Relaxed structures: Ni5Si3

One point defect at a time was put into Ni5Si3: Si vacancy; Ni vacancy (5-fold site). The perfect cell has 32 atoms. Its lattice was held, and the atoms relaxed.

A neutral Si vacancy in Ni5Si3 (P63/mcm), 32-atom cell, relaxed in r2SCAN:
{"group": "Amm2", "cell": {"a": 9.33, "b": 11.491, "c": 6.635}, "sites": [["Ni", "2a", 0, 0, 0.7477], ["Ni", "2b", 0.5, 0, 0.738], ["Ni", "4c", 0.264, 0, 0.2579], ["Ni", "4d", 0, 0.1214, 0.1234], ["Ni", "4e", 0.5, 0.1324, 0.1306], ["Ni", "8f", 0.1247, 0.167, 0.5051], ["Ni", "8f", 0.2513, 0.1287, 0.8689], ["Ni", "8f", 0.3744, 0.1671, 0.5002], ["Si", "2b", 0.5, 0, 0.389], ["Si", "4c", 0.2392, 0, 0.6051], ["Si", "4d", 0, 0.1976, 0.8061], ["Si", "4e", 0.5, 0.1936, 0.8059], ["Si", "8f", 0.242, 0.1925, 0.1955]]}

A neutral Si vacancy in Ni5Si3 (P63/mcm), 32-atom cell, relaxed in PBEsol:
{"group": "Amm2", "cell": {"a": 9.315, "b": 11.473, "c": 6.624}, "sites": [["Ni", "2a", 0, 0, 0.2593], ["Ni", "2b", 0.5, 0, 0.2491], ["Ni", "4c", 0.2365, 0, 0.7465], ["Ni", "4d", 0, 0.1306, 0.8717], ["Ni", "4e", 0.5, 0.1186, 0.8741], ["Ni", "8f", 0.1257, 0.167, 0.5005], ["Ni", "8f", 0.2485, 0.1267, 0.1297], ["Ni", "8f", 0.3756, 0.1669, 0.4947], ["Si", "2a", 0, 0, 0.6107], ["Si", "4c", 0.2614, 0, 0.397], ["Si", "4d", 0, 0.1941, 0.1953], ["Si", "4e", 0.5, 0.1971, 0.192], ["Si", "8f", 0.2581, 0.1931, 0.8043]]}

A neutral Si vacancy in Ni5Si3 (P63/mcm), 32-atom cell, relaxed in r2SCAN+rVV10:
{"group": "Amm2", "cell": {"a": 9.3, "b": 11.464, "c": 6.619}, "sites": [["Ni", "2a", 0, 0, 0.2609], ["Ni", "2b", 0.5, 0, 0.2513], ["Ni", "4c", 0.2368, 0, 0.7438], ["Ni", "4d", 0, 0.1316, 0.8703], ["Ni", "4e", 0.5, 0.1201, 0.8758], ["Ni", "8f", 0.1256, 0.1671, 0.5001], ["Ni", "8f", 0.2487, 0.1279, 0.1304], ["Ni", "8f", 0.3755, 0.1667, 0.495], ["Si", "2a", 0, 0, 0.6109], ["Si", "4c", 0.2606, 0, 0.3956], ["Si", "4d", 0, 0.1938, 0.1946], ["Si", "4e", 0.5, 0.1975, 0.1933], ["Si", "8f", 0.2581, 0.1928, 0.8043]]}

A neutral Ni vacancy (5-fold site) in Ni5Si3 (P63/mcm), 32-atom cell, relaxed in r2SCAN:
{"group": "Amm2", "cell": {"a": 9.33, "b": 11.491, "c": 6.635}, "sites": [["Ni", "2b", 0.5, 0, 0.7363], ["Ni", "4c", 0.2483, 0, 0.2597], ["Ni", "4d", 0, 0.1345, 0.137], ["Ni", "4e", 0.5, 0.1304, 0.1268], ["Ni", "8f", 0.1247, 0.1645, 0.5032], ["Ni", "8f", 0.2468, 0.1314, 0.8694], ["Ni", "8f", 0.3749, 0.1674, 0.4966], ["Si", "2a", 0, 0, 0.394], ["Si", "2b", 0.5, 0, 0.3857], ["Si", "4c", 0.2503, 0, 0.613], ["Si", "4d", 0, 0.1828, 0.8059], ["Si", "4e", 0.5, 0.1942, 0.8028], ["Si", "8f", 0.2491, 0.194, 0.1937]]}

A neutral Ni vacancy (5-fold site) in Ni5Si3 (P63/mcm), 32-atom cell, relaxed in PBEsol:
{"group": "Amm2", "cell": {"a": 9.315, "b": 11.473, "c": 6.624}, "sites": [["Ni", "2a", 0, 0, 0.2602], ["Ni", "4c", 0.2513, 0, 0.7439], ["Ni", "4d", 0, 0.1286, 0.8746], ["Ni", "4e", 0.5, 0.134, 0.8628], ["Ni", "8f", 0.1251, 0.1673, 0.5032], ["Ni", "8f", 0.2524, 0.1295, 0.1289], ["Ni", "8f", 0.3753, 0.1651, 0.4975], ["Si", "2a", 0, 0, 0.6132], ["Si", "2b", 0.5, 0, 0.6052], ["Si", "4c", 0.2504, 0, 0.3881], ["Si", "4d", 0, 0.1947, 0.1976], ["Si", "4e", 0.5, 0.1809, 0.1942], ["Si", "8f", 0.2511, 0.1946, 0.8057]]}

A neutral Ni vacancy (5-fold site) in Ni5Si3 (P63/mcm), 32-atom cell, relaxed in r2SCAN+rVV10:
{"group": "Amm2", "cell": {"a": 9.3, "b": 11.464, "c": 6.619}, "sites": [["Ni", "2a", 0, 0, 0.2621], ["Ni", "4c", 0.2515, 0, 0.7419], ["Ni", "4d", 0, 0.1296, 0.8736], ["Ni", "4e", 0.5, 0.1341, 0.8633], ["Ni", "8f", 0.1251, 0.1673, 0.5031], ["Ni", "8f", 0.2529, 0.1305, 0.1299], ["Ni", "8f", 0.3753, 0.1649, 0.4973], ["Si", "2a", 0, 0, 0.6137], ["Si", "2b", 0.5, 0, 0.6056], ["Si", "4c", 0.2501, 0, 0.3875], ["Si", "4d", 0, 0.1944, 0.1972], ["Si", "4e", 0.5, 0.1822, 0.1943], ["Si", "8f", 0.2508, 0.1943, 0.8061]]}
